Relaxed structures from a DFT study of one CH4 molecule in hydrogenated amorphous silicon carbide (SiC:H) with 42% H (modelled as Si40C44H60)

They can include metastable forms, forms that only their symmetry keeps from distorting, and reference structures, such as a clean host or a free molecule. Many lattices were held, and may come from another functional. Learned potentials proposed many of the starting structures, and made any amorphous part.

A cell of the film with one added CH4 (45 C, 64 H and 40 Si atoms), relaxed in r2SCAN+rVV10:
149
Lattice="11.5108 0.0147 0.3365 0.017 11.3964 0.351 0.337 0.3487 11.2962" pbc="T T T"
C 2.91 0.824 0.299
H 0.746 6.451 0.315
H 7.44 1.192 0.424
Si 1.129 1.443 0.482
H 10.233 3.784 0.489
H 6.663 8.011 0.599
H 9.039 6.121 0.712
H 2.879 4.308 0.905
C 11.176 0.295 1.046
C 8.058 0.449 0.978
Si 10.42 8.049 1.012
H 5.394 10.121 1.16
Si 9.63 1.445 1.28
H 5.871 3.541 1.353
H 7.014 5.495 1.512
C 9.553 6.543 1.584
Si 1.732 8.899 1.747
H 4.333 2.801 1.824
H 10.317 5.808 1.878
C 1.059 2.47 2.061
H 1.796 3.281 2.122
C 5.06 3.564 2.076
H 4.579 4.539 2.072
H 0.077 2.937 2.203
C 5.291 10.493 2.186
H 1.958 5.685 2.29
H 4.764 6.698 2.345
Si 3.616 11.435 2.29
Si 6.78 0.114 2.357
H 6.8 8.462 2.435
C 11.286 8.879 2.49
H 6.285 1.491 2.587
H 7.772 4.358 2.617
C 7.256 5.325 2.569
H 9.667 1.954 2.683
Si 2.361 7.034 2.766
H 8.358 9.074 2.862
Si 11.056 10.653 2.909
Si 8.414 6.697 3.01
C 2.798 9.858 2.96
H 5.455 3.352 3.067
H 6.324 5.244 3.102
C 4.228 7.186 3.173
C 7.58 8.361 3.196
Si 4.466 9.109 3.265
C 3.338 1.139 3.422
H 9.668 10.824 3.393
H 3.832 2.106 3.481
Si 1.496 1.409 3.603
H 11.456 4.943 3.881
C 0.651 11.12 4.071
C 1.285 7.704 4.245
H 3.695 0.562 4.283
Si 10.932 8.069 4.277
H 4.131 4.792 4.422
H 1.94 5.044 4.375
C 7.343 10.997 4.444
C 9.457 6.641 4.545
Si 1.847 9.67 4.536
H 8.381 11.304 4.571
H 0.632 3.384 4.669
H 6.723 0.237 4.759
H 8.586 3.721 4.8
Si 4.555 6.179 4.77
Si 6.978 9.194 4.798
H 6.503 4.764 4.967
Si 10.514 5.223 5.006
C 5.124 9.248 5.003
H 9.809 0.388 5.13
C 1.228 2.571 5.094
H 10.031 2.746 5.057
H 2.222 3.021 5.241
Si 1.65 6.187 5.266
C 9.524 3.664 5.367
C 6.321 5.739 5.437
H 4.853 8.281 5.457
C 10.631 9.124 5.843
Si 11.028 10.991 5.815
H 4.587 0.321 5.906
Si 8.028 6.551 5.877
C 3.244 6.597 6.139
C 7.605 8.286 6.347
C 2.562 9.793 6.432
Si 4.449 10.243 6.426
H 6.016 5.457 6.459
C 11.545 5.894 6.477
H 8.297 11.433 6.592
Si 0.593 2.083 6.801
H 3.472 5.859 6.925
Si 9.115 9.11 6.969
C 11.566 0.296 7.106
Si 11.444 7.756 7.062
Si 2.375 8.029 7.067
Si 9.206 3.749 7.199
C 8.476 5.501 7.453
C 8.513 10.857 7.495
H 5.443 7.098 7.598
H 8.162 2.787 7.66
Si 0.31 4.872 7.68
H 1.763 4.555 7.826
H 7.466 5.211 7.797
Si 6.428 8.184 7.807
H 3.803 0.347 7.945
C 5.538 9.815 7.939
Si 1.556 10.732 7.893
H 6.436 1.005 8.017
C 10.836 3.304 8.05
H 4.586 2.395 8.255
C 10.052 8.039 8.298
Si 2.198 2 8.539
Si 6.93 10.994 8.497
Si 10.016 11.355 8.476
H 3.841 3.954 8.675
Si 8.924 6.679 8.847
H 4.901 9.788 8.834
C 3.813 2.875 8.864
C 2.795 7.785 8.87
C 2.883 11.638 8.855
H 3.864 7.962 9.034
H 2.634 6.714 9.063
H 11.527 5.719 9.208
C 7.375 7.61 9.359
Si 10.461 9.393 9.508
C 0.691 10.023 9.46
C 9.984 0.851 9.728
Si 10.73 2.577 9.811
H 6.691 6.888 9.837
C 0.979 2.018 9.948
H 9.4 5.913 10.032
Si 1.774 8.694 10.145
C 7.299 10.612 10.273
H 11.586 6.98 10.527
H 4.86 11.05 10.471
H 2.489 4.548 10.595
Si 3.409 11.204 10.636
Si 4.098 2.698 10.732
Si 7.763 8.855 10.716
H 4.142 5.136 10.778
H 6.448 10.985 10.843
Si 11.655 11.676 10.811
H 5.565 2.552 10.95
C 0.602 7.544 10.962
Si 8.854 11.186 11.112
C 3.417 4.406 11.166
C 9.559 9.362 11.174
H 8.951 3.636 11.26
C 9.99 3.295 11.377
C 2.844 9.565 11.36
H 3.778 8.995 11.526

A cell of the film with one added CH4 (45 C, 64 H and 40 Si atoms), relaxed in r2SCAN+rVV10:
149
Lattice="11.2553 -0.079 0.1815 -0.0796 11.4437 -0.0946 0.1815 -0.0948 11.2771" pbc="T T T"
Si 0.398 6.78 0.04
C 0.789 2.992 0.052
H 6.092 7.764 0.109
C 2.006 5.893 0.343
C 6.625 2.821 0.372
C 1.692 0.093 0.609
H 9.584 5.564 0.576
H 1.764 8.851 0.676
H 3.254 3.566 0.883
Si 7.901 1.587 1.006
Si 1.91 4.181 0.988
H 2.708 6.46 0.961
H 4.334 10.009 1.007
C 9.372 2.812 1.089
H 4.453 1.692 1.211
H 6.393 3.508 1.201
Si 8.836 7.986 1.165
Si 11.015 11.254 1.205
H 7.601 5.794 1.327
Si 11.007 2.045 1.568
C 10.698 7.642 1.558
C 8.037 9.684 1.626
H 8.989 3.671 1.656
H 6.974 9.43 1.76
H 11.218 8.539 1.905
C 7.826 6.629 2.004
C 4.192 1.42 2.236
Si 2.374 0.741 2.262
H 6.866 7.014 2.361
H 10.68 6.96 2.422
H 5.418 10.386 2.498
C 7.41 0.963 2.775
C 0.87 1.859 2.829
H 4.022 4.194 2.776
C 1.475 4.632 2.782
H 0.424 4.978 2.759
H 8.353 6.223 2.876
H 2.576 7.883 2.935
Si 5.55 0.354 3.041
C 10.439 10.801 2.989
Si 8.498 10.891 3.037
H 2.074 5.505 3.057
H 4.068 6.908 3.103
H 4.16 8.688 3.07
Si 4.295 2.89 3.428
C 3.566 7.833 3.398
H 8.565 3.421 3.541
H 9.662 8.154 3.828
H 2.118 10.08 3.792
C 2.021 11.169 3.767
Si 1.438 3.18 3.922
Si 0.369 0.512 4.008
Si 7.549 2.422 3.955
Si 10.149 9.46 4.34
C 5.868 3.121 4.359
H 6.078 5.891 4.361
H 3.472 7.861 4.487
H 6.974 8.207 4.632
C 2.997 2.464 4.706
C 5.033 0.323 4.87
C 8.636 10.402 4.874
Si 3.158 0.583 5.124
H 9.796 4.697 5.115
H 3.293 5.427 5.136
H 5.217 10.779 5.157
Si 5.734 4.76 5.262
H 0.873 8.575 5.364
Si 5.862 1.792 5.722
C 7.809 1.861 5.729
Si 7.613 9.075 5.664
Si 0.095 3.089 5.753
H 10.22 6.645 5.803
C 11.199 9.008 5.835
C 10.966 1.08 5.931
C 3.949 4.976 5.896
Si 9.102 0.492 6.101
C 9.889 4.166 6.069
H 0.226 9.989 6.207
Si 3.24 3.288 6.337
H 4.411 8.306 6.56
Si 8.277 3.455 6.65
H 4.007 5.7 6.714
H 6.224 10.957 6.651
C 6.816 4.747 6.803
H 10.16 4.922 6.813
Si 10.208 7.705 6.84
C 6.56 9.949 6.839
C 2.573 0.26 6.944
H 2.507 8.988 6.912
C 1.472 3.079 7.103
C 8.406 8.103 7.139
C 4.786 2.363 7.174
Si 1.028 1.224 7.277
H 2.801 7.14 7.514
Si 5.243 8.992 7.578
Si 7.302 6.494 7.736
C 8.769 0.045 7.898
H 0.178 6.099 7.851
Si 2.631 10.096 7.877
H 8.658 2.94 7.99
H 1.252 3.616 8.035
Si 3.978 0.874 8.066
Si 5.783 3.691 8.094
Si 7.872 9.85 8.122
H 7.921 0.69 8.192
H 2.368 5.735 8.422
C 10.972 6.956 8.403
H 10.475 9.781 8.437
C 4.395 10.487 8.413
H 9.583 0.34 8.55
C 2.724 6.773 8.545
C 5.924 7.524 8.642
H 8.397 4.48 8.735
H 6.759 2.91 8.892
C 0.498 0.855 9.066
C 8.202 5.501 9.056
H 3.017 2.671 9.177
C 4.816 4.695 9.349
Si 4.464 6.532 9.311
Si 1.196 7.697 9.257
H 10.842 1.357 9.438
C 1.592 9.557 9.374
H 3.843 4.222 9.506
Si 11.259 10.451 9.508
C 3.306 1.707 9.62
H 10.155 3.071 9.583
Si 9.68 6.352 9.693
C 7.166 9.953 9.93
H 7.569 5.421 9.954
Si 5.353 10.586 10.022
H 9.285 8.61 10.088
Si 7.008 8.116 10.176
H 4.114 1.952 10.315
H 5.348 4.52 10.297
H 5.559 0.56 10.509
Si 1.708 1.371 10.499
C 8.811 7.743 10.544
H 2.621 5.754 10.623
H 4.374 6.899 10.736
H 7.297 3.312 10.865
Si 10.585 3.522 10.935
C 10.496 5.355 11.039
H 4.462 8.605 11.136
Si 2.432 9.858 11.076
C 10.27 10.351 11.077
H 5.872 2.35 11.242
C 4.284 9.683 11.238
H 10.421 9.289 11.293
Si 8.381 10.658 11.296

A cell of the film with one added CH4 (45 C, 64 H and 40 Si atoms), relaxed in r2SCAN+rVV10:
149
Lattice="11.2553 -0.079 0.1815 -0.0796 11.4437 -0.0946 0.1815 -0.0948 11.2771" pbc="T T T"
C 0.762 2.982 0.042
Si 0.412 6.769 0.009
H 6.073 7.868 0.112
C 6.621 2.786 0.346
C 2 5.863 0.319
C 1.684 0.087 0.605
H 9.593 5.576 0.578
H 5.948 5.956 0.697
H 1.828 8.839 0.665
H 3.192 3.506 0.921
H 2.687 6.444 0.939
Si 7.895 1.571 1
Si 1.867 4.165 0.994
H 4.35 10.032 0.994
C 9.357 2.806 1.094
H 4.436 5.103 1.057
H 4.451 1.689 1.224
H 6.375 3.459 1.177
Si 8.9 8.004 1.188
Si 11.01 11.248 1.201
C 5.222 5.725 1.473
C 10.775 7.691 1.521
Si 10.993 2.036 1.565
H 7.884 5.732 1.623
H 0.066 8.671 1.622
C 8.052 9.682 1.623
H 8.973 3.659 1.668
H 4.802 6.663 1.85
H 6.995 9.402 1.755
C 4.185 1.395 2.241
C 8.069 6.65 2.191
Si 2.367 0.731 2.258
H 5.716 5.205 2.291
H 10.788 7.052 2.416
H 5.403 10.349 2.531
H 7.111 6.976 2.599
C 7.394 0.953 2.77
C 0.867 1.858 2.821
H 3.873 4.129 2.843
C 1.431 4.638 2.784
H 0.377 4.973 2.776
Si 5.539 0.328 3.047
H 2.028 5.518 3.046
H 8.707 6.387 3.043
C 10.435 10.806 2.985
Si 8.495 10.892 3.033
Si 4.255 2.853 3.45
H 8.531 3.428 3.53
H 9.693 8.161 3.821
H 2.102 10.064 3.775
C 2.013 11.155 3.762
Si 7.524 2.419 3.944
Si 1.422 3.177 3.924
Si 0.365 0.512 4.003
C 5.843 3.125 4.349
Si 10.155 9.469 4.338
H 6.061 5.909 4.387
H 6.967 8.213 4.63
C 2.965 2.433 4.725
C 5.02 0.32 4.877
C 8.635 10.402 4.867
Si 3.14 0.565 5.131
H 9.781 4.695 5.111
H 3.277 5.419 5.122
H 5.213 10.782 5.173
Si 5.714 4.761 5.263
H 0.875 8.59 5.373
Si 5.846 1.794 5.719
C 7.794 1.862 5.718
Si 7.612 9.078 5.659
Si 0.08 3.089 5.752
H 10.228 6.649 5.792
C 11.198 9.018 5.839
C 10.958 1.081 5.924
C 3.927 4.969 5.887
Si 9.095 0.496 6.089
C 9.873 4.165 6.066
H 0.218 9.997 6.217
Si 3.221 3.28 6.338
H 4.422 8.312 6.536
Si 8.26 3.454 6.643
H 6.235 10.967 6.647
H 3.976 5.693 6.705
C 6.801 4.747 6.798
H 10.142 4.923 6.809
Si 10.206 7.707 6.833
C 6.567 9.958 6.834
C 2.559 0.255 6.948
H 2.511 8.989 6.908
C 1.455 3.079 7.106
C 8.405 8.102 7.129
C 4.773 2.365 7.172
Si 1.017 1.222 7.274
H 2.785 7.145 7.472
Si 5.247 8.999 7.563
Si 7.296 6.498 7.727
C 8.773 0.051 7.885
H 0.161 6.097 7.855
Si 2.63 10.094 7.874
H 8.636 2.937 7.983
H 1.233 3.613 8.04
Si 3.969 0.873 8.062
Si 5.768 3.697 8.087
Si 7.882 9.855 8.112
H 7.925 0.692 8.188
H 2.361 5.74 8.383
C 10.96 6.96 8.401
H 10.471 9.774 8.437
C 4.396 10.489 8.398
H 9.591 0.345 8.531
C 2.715 6.777 8.503
C 5.925 7.531 8.633
H 8.402 4.487 8.718
H 6.741 2.925 8.895
C 8.197 5.504 9.045
C 0.489 0.853 9.061
H 3.013 2.671 9.182
Si 1.199 7.695 9.237
C 4.786 4.707 9.324
Si 4.45 6.548 9.281
H 10.832 1.352 9.439
C 1.593 9.556 9.37
H 3.803 4.242 9.452
Si 11.259 10.449 9.502
C 3.297 1.703 9.62
H 10.119 3.066 9.586
Si 9.669 6.354 9.695
H 7.557 5.411 9.937
C 7.181 9.964 9.913
Si 5.369 10.605 9.997
H 9.278 8.597 10.12
Si 7.008 8.136 10.175
H 4.104 1.942 10.318
H 5.298 4.511 10.276
H 5.584 0.584 10.451
Si 1.697 1.367 10.495
H 2.631 5.707 10.607
C 8.802 7.729 10.573
H 4.325 6.949 10.69
H 7.293 3.291 10.851
Si 10.561 3.518 10.933
C 10.492 5.354 11.033
H 4.478 8.643 11.109
Si 2.446 9.864 11.065
C 10.271 10.351 11.069
H 5.874 2.31 11.205
C 4.3 9.719 11.221
H 10.428 9.289 11.279
Si 8.387 10.656 11.29

A cell of the film with one added CH4 (45 C, 64 H and 40 Si atoms), relaxed in r2SCAN+rVV10:
149
Lattice="11.2553 -0.079 0.1815 -0.0796 11.4437 -0.0946 0.1815 -0.0948 11.2771" pbc="T T T"
C 4.209 9.797 -0.008
C 0.849 2.95 0.084
Si 0.499 6.737 0.053
Si 8.293 10.718 0.057
H 6.156 7.837 0.154
C 6.716 2.749 0.375
C 2.088 5.827 0.357
C 1.77 0.056 0.649
H 9.68 5.544 0.62
H 6.044 5.918 0.738
H 1.92 8.806 0.706
Si 7.984 1.537 1.043
H 3.277 3.471 0.966
Si 1.954 4.131 1.036
H 2.781 6.409 0.969
H 4.434 10.04 1.037
C 9.444 2.775 1.137
H 4.529 5.066 1.088
H 6.5 3.452 1.189
Si 8.986 7.971 1.234
Si 11.097 11.216 1.245
H 4.538 1.659 1.268
C 5.32 5.676 1.512
Si 11.079 2.004 1.607
C 10.861 7.656 1.565
H 9.061 3.627 1.713
H 8.002 5.691 1.692
H 0.152 8.636 1.668
C 8.14 9.651 1.668
H 7.082 9.372 1.799
H 4.906 6.607 1.91
C 8.152 6.625 2.242
Si 2.453 0.701 2.301
C 4.271 1.366 2.285
H 5.815 5.138 2.317
H 10.873 7.016 2.46
H 7.177 6.941 2.614
H 5.489 10.319 2.577
C 7.48 0.923 2.813
C 1.516 4.608 2.824
H 0.46 4.94 2.815
C 0.954 1.828 2.863
H 3.956 4.101 2.888
C 10.521 10.777 3.029
Si 5.626 0.298 3.091
H 2.11 5.49 3.086
H 8.77 6.397 3.119
Si 8.582 10.862 3.077
Si 4.34 2.824 3.493
H 8.616 3.398 3.572
H 2.188 10.034 3.818
C 2.099 11.125 3.805
H 9.786 8.131 3.866
Si 0.451 0.483 4.047
Si 7.609 2.39 3.987
Si 1.507 3.148 3.966
C 5.928 3.095 4.391
H 6.143 5.878 4.427
Si 10.244 9.441 4.383
H 7.055 8.18 4.674
C 3.05 2.404 4.767
C 5.106 0.29 4.921
C 8.721 10.372 4.911
Si 3.226 0.536 5.174
H 9.867 4.663 5.152
H 3.361 5.39 5.166
H 5.299 10.753 5.218
Si 5.798 4.732 5.305
H 0.963 8.564 5.42
Si 7.699 9.047 5.701
C 0.029 9.069 5.704
Si 5.931 1.765 5.762
C 7.879 1.833 5.761
Si 0.166 3.06 5.795
H 10.318 6.62 5.835
C 4.011 4.94 5.93
C 11.044 1.052 5.967
Si 9.18 0.466 6.133
C 9.958 4.136 6.108
H 0.303 9.969 6.265
Si 3.305 3.251 6.381
H 4.509 8.28 6.578
Si 8.345 3.425 6.685
H 4.061 5.663 6.748
H 6.322 10.935 6.689
C 6.886 4.719 6.839
H 10.228 4.895 6.85
Si 10.294 7.677 6.877
H 2.599 8.959 6.949
C 6.654 9.926 6.877
C 2.645 0.225 6.991
C 1.54 3.049 7.149
C 4.858 2.336 7.215
C 8.492 8.071 7.171
Si 1.102 1.193 7.317
H 2.872 7.119 7.515
Si 5.333 8.968 7.606
Si 7.383 6.468 7.769
C 8.859 0.021 7.928
H 0.247 6.067 7.899
Si 2.717 10.063 7.916
H 8.721 2.907 8.025
Si 4.055 0.843 8.104
H 1.318 3.584 8.083
Si 5.852 3.67 8.128
H 8.01 0.66 8.232
Si 7.969 9.824 8.154
H 2.449 5.711 8.422
C 11.046 6.93 8.446
C 4.483 10.458 8.439
C 2.802 6.748 8.545
H 10.557 9.742 8.482
H 9.676 0.315 8.575
C 6.012 7.5 8.676
H 8.494 4.459 8.754
H 6.826 2.897 8.933
C 0.575 0.822 9.104
C 8.286 5.474 9.085
H 3.098 2.639 9.225
Si 4.536 6.519 9.325
Si 1.286 7.664 9.281
C 4.871 4.678 9.366
C 1.682 9.525 9.413
Si 0.091 10.496 9.365
H 10.919 1.32 9.483
H 3.888 4.214 9.491
H 10.203 3.033 9.63
C 3.384 1.672 9.663
Si 9.755 6.323 9.739
H 7.644 5.375 9.976
C 7.269 9.932 9.956
Si 5.459 10.578 10.036
Si 7.094 8.104 10.218
H 9.363 8.565 10.167
H 5.382 4.479 10.318
H 4.191 1.912 10.361
H 5.68 0.559 10.477
Si 1.783 1.335 10.538
H 2.71 5.666 10.641
C 8.887 7.696 10.619
H 4.409 6.924 10.733
H 7.387 3.22 10.854
Si 10.647 3.486 10.977
C 10.579 5.322 11.075
Si 2.535 9.834 11.107
C 10.358 10.318 11.113
H 4.58 8.626 11.181
H 5.955 2.279 11.263
H 10.516 9.255 11.322

A cell of the film with one added CH4 (45 C, 64 H and 40 Si atoms), relaxed in r2SCAN+rVV10:
149
Lattice="11.2553 -0.079 0.1815 -0.0796 11.4437 -0.0946 0.1815 -0.0948 11.2771" pbc="T T T"
C 0.743 2.988 0.021
Si 0.316 6.775 -0.01
C 1.93 5.899 0.303
C 6.545 2.827 0.373
H 9.492 5.554 0.514
C 1.623 0.081 0.571
H 1.724 8.839 0.646
H 3.256 3.581 0.738
Si 1.906 4.17 0.922
H 2.622 6.479 0.924
Si 7.819 1.563 0.956
C 9.305 2.777 1.021
H 4.279 10.01 0.963
Si 8.734 7.989 1.082
H 4.398 1.64 1.168
H 6.322 3.484 1.228
Si 10.947 11.247 1.159
Si 10.948 2.039 1.529
C 10.603 7.682 1.462
H 8.908 3.636 1.573
H 7.686 5.705 1.564
C 7.965 9.683 1.56
H 11.099 8.616 1.735
H 6.898 9.447 1.699
H 6.565 7.049 1.752
C 7.602 6.741 1.914
Si 2.309 0.725 2.221
C 4.131 1.368 2.191
H 10.64 7.074 2.369
H 5.314 10.309 2.499
H 9.624 5.278 2.589
C 7.324 0.908 2.721
H 4.032 4.123 2.684
C 1.592 4.617 2.739
H 0.631 5.143 2.709
C 0.804 1.861 2.799
C 10.376 10.795 2.944
Si 5.476 0.29 3.001
H 2.337 5.374 2.999
H 7.763 6.748 2.992
Si 8.433 10.867 2.983
Si 4.25 2.839 3.38
H 8.466 3.311 3.399
C 9.746 5.239 3.667
H 2.047 10.056 3.726
C 1.958 11.148 3.72
H 9.611 8.143 3.774
Si 7.475 2.361 3.899
Si 1.393 3.18 3.884
H 10.166 4.274 3.94
Si 0.311 0.502 3.97
H 10.416 6.029 4
H 8.777 5.366 4.151
C 5.811 3.075 4.326
H 6.041 5.846 4.323
Si 10.095 9.446 4.292
H 6.915 8.19 4.589
C 2.942 2.432 4.663
C 4.974 0.289 4.834
C 8.581 10.38 4.825
Si 3.099 0.552 5.082
H 3.246 5.385 5.094
H 5.147 10.742 5.12
Si 5.688 4.716 5.223
H 0.804 8.539 5.329
Si 7.554 9.059 5.618
Si 5.817 1.752 5.687
C 7.776 1.835 5.674
Si 0.073 3.069 5.773
H 10.156 6.628 5.819
C 11.136 8.987 5.792
C 10.929 1.059 5.896
C 3.906 4.942 5.854
H 9.964 5.007 6.003
Si 9.062 0.468 6.051
H 0.178 9.968 6.155
Si 3.214 3.246 6.294
C 9.923 4.059 6.535
H 4.344 8.319 6.462
H 6.168 10.949 6.595
Si 8.197 3.378 6.7
H 3.959 5.669 6.67
C 6.756 4.705 6.775
Si 10.136 7.708 6.823
C 6.501 9.941 6.785
C 2.522 0.222 6.9
H 2.431 8.959 6.883
C 4.748 2.321 7.137
C 1.483 3.031 7.075
C 8.334 8.086 7.1
Si 0.994 1.192 7.243
H 2.705 7.15 7.451
Si 5.176 8.98 7.502
H 10.172 4.29 7.58
Si 7.227 6.462 7.692
C 8.72 0.02 7.845
H 0.106 6.11 7.791
Si 2.569 10.068 7.84
Si 3.922 0.841 8.023
H 8.338 2.775 8.048
H 1.252 3.587 7.994
H 7.869 0.664 8.132
Si 5.688 3.676 8.074
Si 7.806 9.836 8.069
H 2.282 5.741 8.354
C 10.898 6.953 8.371
H 10.425 9.776 8.387
C 4.336 10.458 8.363
H 9.525 0.316 8.507
C 2.635 6.778 8.48
C 5.843 7.507 8.56
H 8.26 4.435 8.759
C 0.445 0.846 9.026
H 6.598 2.938 8.97
C 8.105 5.475 9.04
H 2.979 2.643 9.145
Si 4.373 6.536 9.241
Si 1.12 7.692 9.216
H 3.643 4.27 9.304
C 4.652 4.691 9.262
C 1.527 9.549 9.342
H 10.79 1.351 9.383
H 10.125 3.063 9.526
Si 11.198 10.446 9.466
C 3.254 1.674 9.581
Si 9.6 6.331 9.642
H 7.481 5.448 9.948
C 7.099 9.946 9.867
H 9.213 8.597 10.013
Si 5.295 10.58 9.966
Si 6.928 8.11 10.087
H 5.085 4.452 10.245
H 4.065 1.908 10.275
H 5.515 0.558 10.432
Si 1.652 1.357 10.461
C 8.727 7.733 10.466
H 2.548 5.785 10.584
H 4.291 6.911 10.664
H 7.21 3.345 10.884
Si 10.534 3.506 10.887
C 10.421 5.341 10.992
Si 2.373 9.85 11.039
C 10.195 10.355 11.024
H 4.406 8.614 11.083
H 5.786 2.374 11.239
H 10.337 9.291 11.236
C 4.227 9.691 11.192
Si 8.306 10.655 11.235
H 6.165 7.675 11.271

A cell of the film with one added CH4 (45 C, 64 H and 40 Si atoms), relaxed in r2SCAN+rVV10:
149
Lattice="11.3069 0.6532 0.2007 0.643 11.8084 0.0345 0.1989 0.0314 11.1319" pbc="T T T"
Si 8.933 5.256 0.339
C 3.963 2.875 0.397
H 11.13 6.159 0.536
H 3.04 10.396 0.484
H 3.557 1.885 0.614
C 10.312 12.176 0.553
H 1.613 6.108 0.693
Si 9.069 2.146 0.788
C 7.146 2.274 0.761
Si 5.681 5.453 0.923
H 5.397 6.921 0.916
Si 1.449 8.526 0.889
C 10.847 9.27 1.057
Si 6.548 0.577 1.225
C 10.323 6.083 1.275
H 1.537 4.398 1.527
C 7.429 5.135 1.6
H 5.537 10.243 1.642
H 5.199 0.703 1.788
Si 3.97 4.073 1.817
C 8.183 8.243 1.852
Si 10.069 7.815 2.037
Si 10.056 10.926 2.003
H 10.695 5.431 2.072
H 2.995 1.089 2.217
Si 7.48 3.361 2.27
C 2.239 4.582 2.344
C 9.261 2.826 2.507
C 8.212 11.415 2.531
H 10.067 3.55 2.62
C 2.138 8.531 2.617
H 2.168 5.62 2.668
Si 7.551 6.645 2.674
C 5.619 9.968 2.704
H 2.817 7.689 2.806
H 5.017 9.062 2.795
H 2.706 9.453 2.792
Si 7.489 9.727 3.005
H 0.14 0.787 3.177
C 3.496 1.111 3.189
H 1.934 3.953 3.186
H 9.312 2.096 3.311
H 0.441 6.18 3.275
Si 4.64 2.624 3.445
H 5.327 5.864 3.48
C 6.539 2.498 3.591
H 8.668 6.42 3.639
H 5.396 7.61 3.636
C 5.992 6.704 3.72
H 0.964 2.223 3.78
C 11.002 7.585 3.776
Si 0.714 8.522 3.806
C 10.874 10.639 3.762
Si 4.852 11.296 3.823
H 2.706 1.306 3.922
H 11.489 11.512 4.028
Si 7.084 0.741 4.056
C 0.394 1.347 4.077
H 8.073 4.898 4.56
H 3.774 10.596 4.594
H 0.977 0.72 4.755
H 10.799 2.34 4.787
H 3.314 5.641 4.843
C 8.019 9.638 4.911
H 0.963 4.196 5.012
C 6.138 11.927 4.987
H 9.278 1.285 5.162
C 4.512 3.214 5.211
Si 6.41 3.352 5.249
H 1.291 8.674 5.172
Si 9.623 10.667 5.218
C 8.444 0.606 5.352
C 7.476 4.848 5.486
Si 6.594 6.489 5.464
Si 10.389 7.165 5.605
H 1.564 2.775 5.822
Si 3.288 4.481 5.786
Si 8.273 8.021 5.837
C 1.518 3.866 5.9
Si 6.699 10.508 6.041
Si 4.881 1.532 6.06
H 9.463 3.328 6.138
H 2.608 0.73 6.303
H 11.458 7.898 6.328
H 5.604 9.518 6.294
H 5.476 6.563 6.438
C 6.537 2.14 6.634
Si 8.809 4.52 6.757
C 3.39 0.985 7.031
H 10.916 9.5 7.012
C 10.204 10.327 6.998
H 0.767 11.722 7.016
Si 7.769 0.844 7.102
H 3.679 5.048 7.098
C 10.169 5.808 7.072
H 11.108 2.529 7.275
Si 0.424 4.183 7.403
H 2.649 7.992 7.479
H 2.987 1.77 7.68
C 8.346 8.14 7.709
C 7.415 11.146 7.69
H 4.192 11.898 7.665
H 5.461 4.275 7.823
Si 11.044 11.654 8.011
Si 6.414 3.167 8.071
Si 8.735 9.855 8.132
C 11.102 3.158 8.17
H 7.374 7.907 8.155
H 11.501 8.422 8.235
H 6.534 6.256 8.309
C 8.058 4 8.384
H 3.179 10.606 8.491
H 0.548 2.058 8.636
Si 9.654 7.011 8.551
C 2.756 7.905 8.573
C 9.001 0.997 8.68
H 2.473 4.295 8.76
H 3.815 7.675 8.767
C 1.508 4.814 8.855
H 4.594 2.161 9.027
Si 9.453 2.91 9.05
C 5.655 1.972 9.25
C 11.213 7.892 9.157
Si 6.476 11.919 9.224
Si 7.294 5.469 9.304
Si 2.363 9.639 9.252
H 5.137 11.285 9.349
Si 1.616 6.623 9.353
C 11.868 10.787 9.425
H 1.026 4.373 9.747
H 5.013 4.907 9.867
C 9.131 9.77 9.972
C 8.621 6.532 10.127
Si 10.859 9.366 10.233
H 0.872 0.773 10.292
Si 9.182 11.637 10.31
C 5.971 4.738 10.383
H 3.593 3.305 10.675
H 6.715 8.541 10.693
Si 0.911 11.259 10.664
Si 5.911 2.883 10.823
C 9.798 3.563 10.805
C 7.371 11.568 10.793
H 10.894 3.663 10.889
Si 8.168 8.328 10.963
H 7.182 10.514 10.993
C 2.332 10.063 11.121
C 2.121 6.935 11.15
H 3.226 6.921 11.164
